Relaxed structures from a DFT study of an adlayer of atomic H on Si-terminated TaSi2(10-12)

They can include metastable forms and reference structures, such as a clean host or a free molecule. Learned potentials proposed many of the starting structures, and made any amorphous part.

A slab (HSi60Ta27), relaxed in rev-vdW-DF2 with the first 45 atoms held:
88
Lattice="14.3049 0 0 -4.6427 10.6756 0 0 0 22.5" pbc="T T F"
Si 10.787 1.638 6
Si 6.519 2.264 6.038
Si -0.298 5.197 6
Si 9.74 5.822 6.038
Si 2.923 8.755 6
Si -1.344 9.381 6.038
Si 13.721 0.529 6.488
Si 2.636 4.087 6.488
Si 5.857 7.646 6.488
Ta 8.317 0.564 6.88
Si 4.068 1.101 6.86
Ta 11.538 4.123 6.88
Si 7.289 4.66 6.86
Ta 0.454 7.681 6.88
Si 10.509 8.218 6.86
Ta 0.257 3.004 7.31
Ta 3.478 6.563 7.31
Ta 6.698 10.121 7.31
Ta 1.67 0.107 7.74
Ta 4.891 3.665 7.74
Ta 8.112 7.224 7.74
Si 9.069 3.049 7.759
Si -2.015 6.607 7.759
Si 1.205 10.166 7.759
Si 12.182 1.921 8.132
Si 1.098 5.48 8.132
Si 4.319 9.038 8.132
Si 6.761 2.045 8.581
Si 2.493 2.671 8.62
Si 9.981 5.604 8.581
Si 5.714 6.229 8.62
Si -1.103 9.162 8.581
Si 8.935 9.788 8.62
Si 9.695 0.936 9.069
Si -1.389 4.494 9.069
Si 1.831 8.053 9.069
Si 0.042 1.508 9.442
Si 3.263 5.067 9.442
Si 6.483 8.625 9.442
Ta 4.291 0.971 9.461
Ta 7.512 4.53 9.461
Ta 10.733 8.088 9.461
Ta 10.536 3.411 9.891
Ta -0.548 6.97 9.891
Ta 2.672 10.528 9.891
Ta 11.946 0.512 10.301
Si 5.048 3.442 10.31
Ta 0.866 4.072 10.303
Si 8.26 6.997 10.31
Ta 4.084 7.63 10.3
Si -2.82 10.568 10.306
Si 8.175 2.326 10.698
Si 11.396 5.874 10.695
Si 0.311 9.45 10.697
Si 12.777 3.073 11.175
Si 1.696 6.633 11.157
Si 9.147 9.583 11.246
Si 4.912 10.194 11.172
Si 2.703 2.463 11.259
Si 5.923 6.016 11.26
Si 5.646 1.36 11.708
Si 8.865 4.921 11.722
Si -2.211 8.495 11.695
Ta 0.291 1.408 12.022
Ta 3.508 4.965 12.024
Ta 6.73 8.522 12.023
Si 10.396 1.914 12.209
Si -0.671 5.47 12.195
Si 2.524 9.038 12.193
Ta 3.316 0.235 12.38
Ta 6.542 3.787 12.388
Ta 9.747 7.366 12.391
Ta 7.904 0.9 12.834
Ta 11.13 4.436 12.836
Ta 0.045 8.021 12.841
Si 12.21 0.245 12.947
Si 4.343 7.383 12.94
Si 1.131 3.813 12.951
Si 4.157 2.665 13.237
Si 7.368 6.226 13.244
Si -3.735 9.796 13.241
Si -2.28 6.798 13.509
Si 12.741 2.601 13.577
Si 8.86 3.302 13.618
Si 1.701 6.21 13.553
Si 4.896 9.754 13.578
Si 0.99 10.441 13.62
H -1.194 7.648 14.402

A slab (HSi60Ta27), relaxed in rev-vdW-DF2 with the first 45 atoms held:
88
Lattice="14.3049 0 0 -4.6427 10.6756 0 0 0 22.5" pbc="T T F"
Si 10.787 1.638 6
Si 6.519 2.264 6.038
Si -0.298 5.197 6
Si 9.74 5.822 6.038
Si 2.923 8.755 6
Si -1.344 9.381 6.038
Si 13.721 0.529 6.488
Si 2.636 4.087 6.488
Si 5.857 7.646 6.488
Ta 8.317 0.564 6.88
Si 4.068 1.101 6.86
Ta 11.538 4.123 6.88
Si 7.289 4.66 6.86
Ta 0.454 7.681 6.88
Si 10.509 8.218 6.86
Ta 0.257 3.004 7.31
Ta 3.478 6.563 7.31
Ta 6.698 10.121 7.31
Ta 1.67 0.107 7.74
Ta 4.891 3.665 7.74
Ta 8.112 7.224 7.74
Si 9.069 3.049 7.759
Si -2.015 6.607 7.759
Si 1.205 10.166 7.759
Si 12.182 1.921 8.132
Si 1.098 5.48 8.132
Si 4.319 9.038 8.132
Si 6.761 2.045 8.581
Si 2.493 2.671 8.62
Si 9.981 5.604 8.581
Si 5.714 6.229 8.62
Si -1.103 9.162 8.581
Si 8.935 9.788 8.62
Si 9.695 0.936 9.069
Si -1.389 4.494 9.069
Si 1.831 8.053 9.069
Si 0.042 1.508 9.442
Si 3.263 5.067 9.442
Si 6.483 8.625 9.442
Ta 4.291 0.971 9.461
Ta 7.512 4.53 9.461
Ta 10.733 8.088 9.461
Ta 10.536 3.411 9.891
Ta -0.548 6.97 9.891
Ta 2.672 10.528 9.891
Ta 11.944 0.513 10.295
Si 5.054 3.442 10.336
Ta 0.864 4.064 10.315
Si 8.273 7.005 10.306
Ta 4.085 7.63 10.299
Si -2.825 10.558 10.302
Si 8.188 2.316 10.686
Si 11.404 5.882 10.694
Si 0.33 9.437 10.688
Si 2.769 2.453 11.128
Si 12.78 3.072 11.172
Si 5.955 6.049 11.223
Si 1.704 6.618 11.178
Si 4.911 10.193 11.165
Si 9.146 9.588 11.259
Si 5.629 1.374 11.736
Si 8.886 4.925 11.704
Si -2.212 8.464 11.714
Ta 0.323 1.42 12.047
Ta 6.736 8.537 12.028
Ta 3.554 4.917 12.074
Si 10.405 1.928 12.206
Si -0.71 5.51 12.177
Si 2.536 9.047 12.206
Ta 3.313 0.18 12.36
Ta 6.586 3.83 12.369
Ta 9.766 7.353 12.375
Ta 7.905 0.935 12.839
Ta 11.143 4.475 12.842
Ta 0.063 8.018 12.823
Si 12.234 0.299 12.933
Si 4.332 7.41 12.935
Si 1.097 3.86 12.964
Si 7.403 6.237 13.237
Si -3.713 9.755 13.25
H 4.919 4.263 13.287
Si 3.051 2.464 13.494
Si 12.821 2.699 13.585
Si 8.877 3.325 13.622
Si 1.671 6.196 13.602
Si -2.218 6.872 13.622
Si 4.922 9.8 13.577
Si 1.007 10.409 13.616

A slab (HSi60Ta27), relaxed in rev-vdW-DF2 with the first 45 atoms held:
88
Lattice="14.3049 0 0 -4.6427 10.6756 0 0 0 22.5" pbc="T T F"
Si 10.787 1.638 6
Si 6.519 2.264 6.038
Si -0.298 5.197 6
Si 9.74 5.822 6.038
Si 2.923 8.755 6
Si -1.344 9.381 6.038
Si 13.721 0.529 6.488
Si 2.636 4.087 6.488
Si 5.857 7.646 6.488
Ta 8.317 0.564 6.88
Si 4.068 1.101 6.86
Ta 11.538 4.123 6.88
Si 7.289 4.66 6.86
Ta 0.454 7.681 6.88
Si 10.509 8.218 6.86
Ta 0.257 3.004 7.31
Ta 3.478 6.563 7.31
Ta 6.698 10.121 7.31
Ta 1.67 0.107 7.74
Ta 4.891 3.665 7.74
Ta 8.112 7.224 7.74
Si 9.069 3.049 7.759
Si -2.015 6.607 7.759
Si 1.205 10.166 7.759
Si 12.182 1.921 8.132
Si 1.098 5.48 8.132
Si 4.319 9.038 8.132
Si 6.761 2.045 8.581
Si 2.493 2.671 8.62
Si 9.981 5.604 8.581
Si 5.714 6.229 8.62
Si -1.103 9.162 8.581
Si 8.935 9.788 8.62
Si 9.695 0.936 9.069
Si -1.389 4.494 9.069
Si 1.831 8.053 9.069
Si 0.042 1.508 9.442
Si 3.263 5.067 9.442
Si 6.483 8.625 9.442
Ta 4.291 0.971 9.461
Ta 7.512 4.53 9.461
Ta 10.733 8.088 9.461
Ta 10.536 3.411 9.891
Ta -0.548 6.97 9.891
Ta 2.672 10.528 9.891
Ta 11.95 0.516 10.303
Si 5.061 3.45 10.312
Ta 0.866 4.076 10.297
Si 8.265 7.002 10.311
Ta 4.085 7.633 10.3
Si -2.823 10.557 10.318
Si 8.183 2.325 10.697
Si 11.4 5.886 10.695
Si 0.32 9.441 10.692
Si 2.683 2.446 11.238
Si 12.775 3.09 11.176
Si 1.688 6.646 11.168
Si 4.918 10.203 11.173
Si 5.921 6.017 11.261
Si 9.145 9.578 11.251
Si 5.654 1.344 11.731
Si 8.873 4.923 11.712
Si -2.213 8.488 11.708
Ta 0.278 1.414 12.022
Ta 3.487 4.983 12.022
Ta 6.731 8.526 12.024
Si 10.41 1.926 12.21
Si -0.685 5.487 12.215
Si 2.559 9.034 12.194
Ta 3.333 0.239 12.399
Ta 6.562 3.786 12.393
Ta 9.768 7.354 12.382
Ta 7.918 0.915 12.842
Ta 11.135 4.479 12.839
Ta 0.047 8.034 12.839
Si 12.216 0.265 12.947
Si 1.107 3.831 12.931
Si 4.355 7.382 12.945
Si 4.188 2.751 13.139
Si 7.373 6.227 13.241
Si -3.729 9.791 13.246
Si 12.744 2.637 13.579
Si 8.874 3.313 13.613
Si 1.679 6.22 13.577
Si -2.221 6.881 13.617
Si 4.902 9.759 13.577
Si 1.054 10.366 13.612
H 3.548 1.54 14.016

A slab (H3Si60Ta27), relaxed in rev-vdW-DF2 with the first 45 atoms held:
90
Lattice="14.3049 0 0 -4.6427 10.6756 0 0 0 22.5" pbc="T T F"
Si 10.787 1.638 6
Si 6.519 2.264 6.038
Si -0.298 5.197 6
Si 9.74 5.822 6.038
Si 2.923 8.755 6
Si -1.344 9.381 6.038
Si 13.721 0.529 6.488
Si 2.636 4.087 6.488
Si 5.857 7.646 6.488
Ta 8.317 0.564 6.88
Si 4.068 1.101 6.86
Ta 11.538 4.123 6.88
Si 7.289 4.66 6.86
Ta 0.454 7.681 6.88
Si 10.509 8.218 6.86
Ta 0.257 3.004 7.31
Ta 3.478 6.563 7.31
Ta 6.698 10.121 7.31
Ta 1.67 0.107 7.74
Ta 4.891 3.665 7.74
Ta 8.112 7.224 7.74
Si 9.069 3.049 7.759
Si -2.015 6.607 7.759
Si 1.205 10.166 7.759
Si 12.182 1.921 8.132
Si 1.098 5.48 8.132
Si 4.319 9.038 8.132
Si 6.761 2.045 8.581
Si 2.493 2.671 8.62
Si 9.981 5.604 8.581
Si 5.714 6.229 8.62
Si -1.103 9.162 8.581
Si 8.935 9.788 8.62
Si 9.695 0.936 9.069
Si -1.389 4.494 9.069
Si 1.831 8.053 9.069
Si 0.042 1.508 9.442
Si 3.263 5.067 9.442
Si 6.483 8.625 9.442
Ta 4.291 0.971 9.461
Ta 7.512 4.53 9.461
Ta 10.733 8.088 9.461
Ta 10.536 3.411 9.891
Ta -0.548 6.97 9.891
Ta 2.672 10.528 9.891
Ta 11.947 0.51 10.302
Si 5.04 3.448 10.3
Ta 0.863 4.069 10.302
Si 8.261 7.007 10.3
Ta 4.084 7.627 10.302
Si -2.823 10.565 10.3
Si 8.166 2.325 10.694
Si 11.387 5.884 10.694
Si 0.303 9.442 10.694
Si 2.708 2.472 11.242
Si 12.779 3.059 11.153
Si 5.929 6.03 11.242
Si 1.695 6.617 11.153
Si 9.15 9.589 11.242
Si 4.916 10.176 11.153
Si 5.64 1.385 11.705
Si 8.86 4.944 11.705
Si -2.224 8.502 11.705
Ta 0.293 1.404 12.026
Ta 3.514 4.963 12.026
Ta 6.735 8.521 12.026
Si 10.393 1.89 12.17
Si -0.691 5.448 12.169
Si 2.53 9.007 12.169
Ta 3.295 0.255 12.383
Ta 6.516 3.814 12.382
Ta 9.737 7.372 12.383
Ta 7.892 0.863 12.833
Ta 11.113 4.422 12.833
Ta 0.029 7.98 12.833
Si 12.223 0.236 12.955
Si 1.139 3.794 12.955
Si 4.359 7.353 12.955
Si 4.107 2.678 13.253
Si 7.328 6.236 13.253
Si -3.757 9.795 13.253
Si 8.792 3.227 13.498
Si -2.292 6.786 13.497
Si 0.929 10.345 13.497
Si 12.756 2.604 13.55
Si 1.672 6.162 13.55
Si 4.893 9.721 13.55
H 6.666 0.497 14.408
H 9.887 4.056 14.407
H -1.197 7.614 14.408

A slab (H3Si60Ta27), relaxed in rev-vdW-DF2 with the first 45 atoms held:
90
Lattice="14.3049 0 0 -4.6427 10.6756 0 0 0 22.5" pbc="T T F"
Si 10.787 1.638 6
Si 6.519 2.264 6.038
Si -0.298 5.197 6
Si 9.74 5.822 6.038
Si 2.923 8.755 6
Si -1.344 9.381 6.038
Si 13.721 0.529 6.488
Si 2.636 4.087 6.488
Si 5.857 7.646 6.488
Ta 8.317 0.564 6.88
Si 4.068 1.101 6.86
Ta 11.538 4.123 6.88
Si 7.289 4.66 6.86
Ta 0.454 7.681 6.88
Si 10.509 8.218 6.86
Ta 0.257 3.004 7.31
Ta 3.478 6.563 7.31
Ta 6.698 10.121 7.31
Ta 1.67 0.107 7.74
Ta 4.891 3.665 7.74
Ta 8.112 7.224 7.74
Si 9.069 3.049 7.759
Si -2.015 6.607 7.759
Si 1.205 10.166 7.759
Si 12.182 1.921 8.132
Si 1.098 5.48 8.132
Si 4.319 9.038 8.132
Si 6.761 2.045 8.581
Si 2.493 2.671 8.62
Si 9.981 5.604 8.581
Si 5.714 6.229 8.62
Si -1.103 9.162 8.581
Si 8.935 9.788 8.62
Si 9.695 0.936 9.069
Si -1.389 4.494 9.069
Si 1.831 8.053 9.069
Si 0.042 1.508 9.442
Si 3.263 5.067 9.442
Si 6.483 8.625 9.442
Ta 4.291 0.971 9.461
Ta 7.512 4.53 9.461
Ta 10.733 8.088 9.461
Ta 10.536 3.411 9.891
Ta -0.548 6.97 9.891
Ta 2.672 10.528 9.891
Ta 11.949 0.513 10.304
Si 5.057 3.446 10.308
Ta 0.866 4.074 10.296
Si 8.259 7.008 10.302
Ta 4.082 7.63 10.298
Si -2.821 10.566 10.309
Si 8.176 2.316 10.695
Si 11.392 5.883 10.692
Si 0.312 9.45 10.692
Si 1.69 6.629 11.145
Si 2.684 2.452 11.236
Si 12.777 3.071 11.158
Si 5.925 6.024 11.247
Si 9.151 9.59 11.237
Si 4.915 10.185 11.169
Si 5.645 1.347 11.738
Si 8.87 4.946 11.706
Si -2.215 8.508 11.69
Ta 0.283 1.41 12.023
Ta 3.488 4.976 12.026
Ta 6.734 8.521 12.026
Si 10.413 1.898 12.187
Si -0.689 5.462 12.186
Si 2.533 9.018 12.174
Ta 3.323 0.246 12.392
Ta 6.541 3.805 12.395
Ta 9.742 7.379 12.379
Ta 7.902 0.873 12.835
Ta 11.125 4.436 12.839
Ta 0.032 8.015 12.834
Si 1.111 3.824 12.937
Si 4.352 7.371 12.944
Si 12.228 0.238 12.958
Si 4.179 2.744 13.148
Si 7.333 6.237 13.251
Si -3.765 9.803 13.255
Si 8.817 3.232 13.498
Si -2.289 6.808 13.503
Si 12.752 2.607 13.554
Si 1.697 6.226 13.551
Si 4.88 9.722 13.577
Si 1.036 10.365 13.614
H 3.499 1.557 14.021
H 9.913 4.064 14.411
H -1.212 7.67 14.4

A slab (H3Si60Ta27), relaxed in rev-vdW-DF2 with the first 45 atoms held:
90
Lattice="14.3049 0 0 -4.6427 10.6756 0 0 0 22.5" pbc="T T F"
Si 10.787 1.638 6
Si 6.519 2.264 6.038
Si -0.298 5.197 6
Si 9.74 5.822 6.038
Si 2.923 8.755 6
Si -1.344 9.381 6.038
Si 13.721 0.529 6.488
Si 2.636 4.087 6.488
Si 5.857 7.646 6.488
Ta 8.317 0.564 6.88
Si 4.068 1.101 6.86
Ta 11.538 4.123 6.88
Si 7.289 4.66 6.86
Ta 0.454 7.681 6.88
Si 10.509 8.218 6.86
Ta 0.257 3.004 7.31
Ta 3.478 6.563 7.31
Ta 6.698 10.121 7.31
Ta 1.67 0.107 7.74
Ta 4.891 3.665 7.74
Ta 8.112 7.224 7.74
Si 9.069 3.049 7.759
Si -2.015 6.607 7.759
Si 1.205 10.166 7.759
Si 12.182 1.921 8.132
Si 1.098 5.48 8.132
Si 4.319 9.038 8.132
Si 6.761 2.045 8.581
Si 2.493 2.671 8.62
Si 9.981 5.604 8.581
Si 5.714 6.229 8.62
Si -1.103 9.162 8.581
Si 8.935 9.788 8.62
Si 9.695 0.936 9.069
Si -1.389 4.494 9.069
Si 1.831 8.053 9.069
Si 0.042 1.508 9.442
Si 3.263 5.067 9.442
Si 6.483 8.625 9.442
Ta 4.291 0.971 9.461
Ta 7.512 4.53 9.461
Ta 10.733 8.088 9.461
Ta 10.536 3.411 9.891
Ta -0.548 6.97 9.891
Ta 2.672 10.528 9.891
Ta 11.951 0.52 10.295
Si 5.055 3.449 10.317
Ta 0.867 4.079 10.295
Si 8.276 7.007 10.317
Ta 4.087 7.637 10.295
Si -2.808 10.566 10.317
Si 8.187 2.324 10.69
Si 11.408 5.883 10.69
Si 0.324 9.441 10.69
Si 2.686 2.448 11.24
Si 12.773 3.095 11.166
Si 5.906 6.006 11.239
Si 1.688 6.653 11.166
Si 9.127 9.565 11.24
Si 4.909 10.212 11.166
Si 5.658 1.357 11.724
Si 8.879 4.916 11.724
Si -2.206 8.475 11.725
Ta 0.259 1.426 12.021
Ta 3.479 4.984 12.021
Ta 6.7 8.543 12.021
Si 10.422 1.919 12.199
Si -0.662 5.478 12.199
Si 2.559 9.036 12.199
Ta 3.35 0.242 12.404
Ta 6.57 3.8 12.404
Ta 9.791 7.359 12.404
Ta 7.916 0.922 12.842
Ta 11.136 4.48 12.842
Ta 0.052 8.039 12.842
Si 12.2 0.274 12.936
Si 1.115 3.833 12.936
Si 4.336 7.391 12.936
Si 4.187 2.763 13.154
Si 7.408 6.322 13.154
Si -3.676 9.881 13.155
Si 12.751 2.653 13.577
Si 8.92 3.261 13.605
Si 1.666 6.211 13.577
Si -2.165 6.819 13.605
Si 4.887 9.77 13.577
Si 1.057 10.378 13.605
H 3.536 1.569 14.033
H 6.758 5.128 14.034
H 9.981 8.689 14.036

A slab (H3Si60Ta27), relaxed in rev-vdW-DF2 with the first 45 atoms held:
90
Lattice="14.3049 0 0 -4.6427 10.6756 0 0 0 22.5" pbc="T T F"
Si 10.787 1.638 6
Si 6.519 2.264 6.038
Si -0.298 5.197 6
Si 9.74 5.822 6.038
Si 2.923 8.755 6
Si -1.344 9.381 6.038
Si 13.721 0.529 6.488
Si 2.636 4.087 6.488
Si 5.857 7.646 6.488
Ta 8.317 0.564 6.88
Si 4.068 1.101 6.86
Ta 11.538 4.123 6.88
Si 7.289 4.66 6.86
Ta 0.454 7.681 6.88
Si 10.509 8.218 6.86
Ta 0.257 3.004 7.31
Ta 3.478 6.563 7.31
Ta 6.698 10.121 7.31
Ta 1.67 0.107 7.74
Ta 4.891 3.665 7.74
Ta 8.112 7.224 7.74
Si 9.069 3.049 7.759
Si -2.015 6.607 7.759
Si 1.205 10.166 7.759
Si 12.182 1.921 8.132
Si 1.098 5.48 8.132
Si 4.319 9.038 8.132
Si 6.761 2.045 8.581
Si 2.493 2.671 8.62
Si 9.981 5.604 8.581
Si 5.714 6.229 8.62
Si -1.103 9.162 8.581
Si 8.935 9.788 8.62
Si 9.695 0.936 9.069
Si -1.389 4.494 9.069
Si 1.831 8.053 9.069
Si 0.042 1.508 9.442
Si 3.263 5.067 9.442
Si 6.483 8.625 9.442
Ta 4.291 0.971 9.461
Ta 7.512 4.53 9.461
Ta 10.733 8.088 9.461
Ta 10.536 3.411 9.891
Ta -0.548 6.97 9.891
Ta 2.672 10.528 9.891
Ta 11.946 0.513 10.3
Si 5.061 3.462 10.302
Ta 0.864 4.073 10.297
Si 8.262 6.999 10.306
Ta 4.086 7.63 10.3
Si -2.83 10.563 10.309
Si 8.175 2.335 10.698
Si 11.392 5.877 10.692
Si 0.314 9.437 10.687
Si 2.684 2.458 11.221
Si 12.773 3.07 11.171
Si 1.69 6.628 11.152
Si 9.148 9.586 11.238
Si 4.92 10.188 11.151
Si 5.924 6.02 11.26
Si 5.656 1.368 11.701
Si 8.864 4.928 11.719
Si -2.219 8.51 11.703
Ta 0.284 1.41 12.023
Ta 3.488 4.979 12.023
Ta 6.731 8.519 12.026
Si 10.388 1.907 12.183
Si -0.683 5.457 12.192
Si 2.559 9.009 12.168
Ta 3.309 0.265 12.391
Ta 6.553 3.792 12.387
Ta 9.745 7.374 12.385
Ta 7.9 0.893 12.84
Ta 11.119 4.431 12.828
Ta 0.035 7.988 12.838
Si 12.217 0.249 12.945
Si 1.108 3.808 12.944
Si 4.365 7.368 12.953
Si 4.172 2.755 13.135
Si 7.36 6.224 13.252
Si -3.772 9.803 13.259
Si -2.286 6.794 13.502
Si 0.972 10.312 13.476
Si 12.727 2.598 13.578
Si 8.864 3.305 13.613
Si 1.674 6.182 13.556
Si 4.916 9.758 13.551
H 3.494 1.565 14.014
H 6.648 0.506 14.409
H -1.191 7.634 14.404

A slab (H6Si60Ta27), relaxed in rev-vdW-DF2 with the first 45 atoms held:
93
Lattice="14.3049 0 0 -4.6427 10.6756 0 0 0 22.5" pbc="T T F"
Si 10.787 1.638 6
Si 6.519 2.264 6.038
Si -0.298 5.197 6
Si 9.74 5.822 6.038
Si 2.923 8.755 6
Si -1.344 9.381 6.038
Si 13.721 0.529 6.488
Si 2.636 4.087 6.488
Si 5.857 7.646 6.488
Ta 8.317 0.564 6.88
Si 4.068 1.101 6.86
Ta 11.538 4.123 6.88
Si 7.289 4.66 6.86
Ta 0.454 7.681 6.88
Si 10.509 8.218 6.86
Ta 0.257 3.004 7.31
Ta 3.478 6.563 7.31
Ta 6.698 10.121 7.31
Ta 1.67 0.107 7.74
Ta 4.891 3.665 7.74
Ta 8.112 7.224 7.74
Si 9.069 3.049 7.759
Si -2.015 6.607 7.759
Si 1.205 10.166 7.759
Si 12.182 1.921 8.132
Si 1.098 5.48 8.132
Si 4.319 9.038 8.132
Si 6.761 2.045 8.581
Si 2.493 2.671 8.62
Si 9.981 5.604 8.581
Si 5.714 6.229 8.62
Si -1.103 9.162 8.581
Si 8.935 9.788 8.62
Si 9.695 0.936 9.069
Si -1.389 4.494 9.069
Si 1.831 8.053 9.069
Si 0.042 1.508 9.442
Si 3.263 5.067 9.442
Si 6.483 8.625 9.442
Ta 4.291 0.971 9.461
Ta 7.512 4.53 9.461
Ta 10.733 8.088 9.461
Ta 10.536 3.411 9.891
Ta -0.548 6.97 9.891
Ta 2.672 10.528 9.891
Ta 11.947 0.515 10.294
Si 5.05 3.456 10.303
Ta 0.862 4.074 10.294
Si 8.271 7.014 10.303
Ta 4.083 7.633 10.294
Si -2.813 10.573 10.303
Si 8.178 2.321 10.684
Si 11.399 5.88 10.684
Si 0.314 9.439 10.685
Si 12.775 3.071 11.147
Si 1.691 6.63 11.147
Si 4.912 10.188 11.147
Si 2.685 2.459 11.223
Si 5.906 6.018 11.223
Si 9.126 9.576 11.222
Si 5.657 1.381 11.705
Si 8.877 4.94 11.705
Si -2.207 8.498 11.705
Ta 0.264 1.419 12.021
Ta 3.485 4.977 12.021
Ta 6.705 8.536 12.021
Si 10.416 1.878 12.162
Si -0.668 5.437 12.162
Si 2.553 8.995 12.162
Ta 3.324 0.268 12.393
Ta 6.545 3.826 12.393
Ta 9.765 7.385 12.393
Ta 7.895 0.864 12.835
Ta 11.116 4.423 12.835
Ta 0.032 7.982 12.835
Si 12.207 0.241 12.947
Si 1.124 3.8 12.947
Si 4.345 7.359 12.947
Si 4.166 2.767 13.153
Si 7.387 6.325 13.152
Si -3.697 9.884 13.152
Si 8.84 3.187 13.472
Si -2.244 6.746 13.472
Si 0.977 10.304 13.472
Si 12.737 2.598 13.555
Si 1.653 6.156 13.555
Si 4.874 9.715 13.555
H 3.513 1.572 14.033
H 6.733 5.128 14.033
H 9.954 8.686 14.032
H 6.66 0.476 14.415
H 9.88 4.037 14.415
H -1.203 7.593 14.416

A slab (H6Si60Ta27), relaxed in rev-vdW-DF2 with the first 45 atoms held:
93
Lattice="14.3049 0 0 -4.6427 10.6756 0 0 0 22.5" pbc="T T F"
Si 10.787 1.638 6
Si 6.519 2.264 6.038
Si -0.298 5.197 6
Si 9.74 5.822 6.038
Si 2.923 8.755 6
Si -1.344 9.381 6.038
Si 13.721 0.529 6.488
Si 2.636 4.087 6.488
Si 5.857 7.646 6.488
Ta 8.317 0.564 6.88
Si 4.068 1.101 6.86
Ta 11.538 4.123 6.88
Si 7.289 4.66 6.86
Ta 0.454 7.681 6.88
Si 10.509 8.218 6.86
Ta 0.257 3.004 7.31
Ta 3.478 6.563 7.31
Ta 6.698 10.121 7.31
Ta 1.67 0.107 7.74
Ta 4.891 3.665 7.74
Ta 8.112 7.224 7.74
Si 9.069 3.049 7.759
Si -2.015 6.607 7.759
Si 1.205 10.166 7.759
Si 12.182 1.921 8.132
Si 1.098 5.48 8.132
Si 4.319 9.038 8.132
Si 6.761 2.045 8.581
Si 2.493 2.671 8.62
Si 9.981 5.604 8.581
Si 5.714 6.229 8.62
Si -1.103 9.162 8.581
Si 8.935 9.788 8.62
Si 9.695 0.936 9.069
Si -1.389 4.494 9.069
Si 1.831 8.053 9.069
Si 0.042 1.508 9.442
Si 3.263 5.067 9.442
Si 6.483 8.625 9.442
Ta 4.291 0.971 9.461
Ta 7.512 4.53 9.461
Ta 10.733 8.088 9.461
Ta 10.536 3.411 9.891
Ta -0.548 6.97 9.891
Ta 2.672 10.528 9.891
Ta 11.944 0.515 10.295
Si 5.053 3.458 10.299
Ta 0.862 4.072 10.295
Si 8.26 7.006 10.306
Ta 4.082 7.629 10.303
Si -2.818 10.58 10.308
Si 8.174 2.327 10.693
Si 11.391 5.866 10.686
Si 0.314 9.435 10.693
Si 2.682 2.459 11.228
Si 12.765 3.076 11.172
Si 5.932 6.031 11.241
Si 1.693 6.631 11.157
Si 9.13 9.578 11.209
Si 4.917 10.185 11.152
Si 5.659 1.371 11.707
Si 8.88 4.962 11.709
Si -2.201 8.517 11.676
Ta 0.259 1.421 12.018
Ta 3.496 4.978 12.022
Ta 6.729 8.521 12.024
Si -0.683 5.459 12.108
Si 10.401 1.885 12.169
Si 2.556 8.994 12.158
Ta 3.326 0.265 12.401
Ta 6.542 3.817 12.38
Ta 9.751 7.403 12.397
Ta 7.9 0.866 12.838
Ta 0.016 7.962 12.847
Si 12.204 0.225 12.939
Si 1.109 3.804 12.946
Ta 11.133 4.437 12.919
Si 4.379 7.342 12.961
Si 4.169 2.756 13.141
Si -3.708 9.887 13.149
Si 7.334 6.24 13.267
Si 8.8 3.225 13.491
Si -2.295 6.791 13.487
Si 0.978 10.29 13.474
Si 12.742 2.555 13.576
Si 1.649 6.133 13.566
Si 4.878 9.703 13.551
H 3.509 1.556 14.027
H 9.915 8.709 14.027
H 6.665 0.46 14.417
H 9.879 4.047 14.428
H 11.982 5.323 14.396
H -1.252 7.573 14.452

A slab (H6Si60Ta27), relaxed in rev-vdW-DF2 with the first 45 atoms held:
93
Lattice="14.3049 0 0 -4.6427 10.6756 0 0 0 22.5" pbc="T T F"
Si 10.787 1.638 6
Si 6.519 2.264 6.038
Si -0.298 5.197 6
Si 9.74 5.822 6.038
Si 2.923 8.755 6
Si -1.344 9.381 6.038
Si 13.721 0.529 6.488
Si 2.636 4.087 6.488
Si 5.857 7.646 6.488
Ta 8.317 0.564 6.88
Si 4.068 1.101 6.86
Ta 11.538 4.123 6.88
Si 7.289 4.66 6.86
Ta 0.454 7.681 6.88
Si 10.509 8.218 6.86
Ta 0.257 3.004 7.31
Ta 3.478 6.563 7.31
Ta 6.698 10.121 7.31
Ta 1.67 0.107 7.74
Ta 4.891 3.665 7.74
Ta 8.112 7.224 7.74
Si 9.069 3.049 7.759
Si -2.015 6.607 7.759
Si 1.205 10.166 7.759
Si 12.182 1.921 8.132
Si 1.098 5.48 8.132
Si 4.319 9.038 8.132
Si 6.761 2.045 8.581
Si 2.493 2.671 8.62
Si 9.981 5.604 8.581
Si 5.714 6.229 8.62
Si -1.103 9.162 8.581
Si 8.935 9.788 8.62
Si 9.695 0.936 9.069
Si -1.389 4.494 9.069
Si 1.831 8.053 9.069
Si 0.042 1.508 9.442
Si 3.263 5.067 9.442
Si 6.483 8.625 9.442
Ta 4.291 0.971 9.461
Ta 7.512 4.53 9.461
Ta 10.733 8.088 9.461
Ta 10.536 3.411 9.891
Ta -0.548 6.97 9.891
Ta 2.672 10.528 9.891
Ta 11.946 0.516 10.293
Si 5.053 3.467 10.304
Ta 0.867 4.073 10.3
Si 8.275 7.016 10.303
Ta 4.082 7.631 10.287
Si -2.817 10.571 10.287
Si 8.175 2.316 10.68
Si 11.399 5.877 10.684
Si 0.317 9.436 10.684
Si 12.782 3.066 11.147
Si 1.688 6.63 11.139
Si 4.907 10.186 11.149
Si 5.912 6.028 11.213
Si 9.121 9.572 11.23
Si 2.685 2.48 11.302
Si 5.646 1.389 11.719
Si 8.884 4.941 11.701
Si -2.206 8.477 11.697
Ta 0.277 1.412 12.027
Ta 3.507 4.997 12
Ta 6.702 8.537 12.025
Si 10.416 1.878 12.16
Si -0.666 5.437 12.16
Si 2.535 9.011 12.172
Ta 3.309 0.23 12.335
Ta 6.546 3.837 12.377
Ta 9.768 7.376 12.397
Ta 7.888 0.87 12.835
Ta 11.121 4.419 12.834
Ta 0.035 7.982 12.833
Si 12.204 0.242 12.945
Si 4.334 7.374 12.935
Si 1.138 3.823 12.956
Si 7.386 6.318 13.146
Si -3.68 9.87 13.135
Si 4.18 2.793 13.256
Si 8.838 3.192 13.464
Si 1.717 6.204 13.544
Si -2.239 6.74 13.475
Si 0.933 10.333 13.49
Si 12.74 2.591 13.56
Si 4.88 9.734 13.558
H 6.71 5.12 14.023
H 9.977 8.665 14.022
H 6.634 0.512 14.407
H 9.878 4.039 14.409
H -1.198 7.585 14.419
H 3.793 2.432 14.673
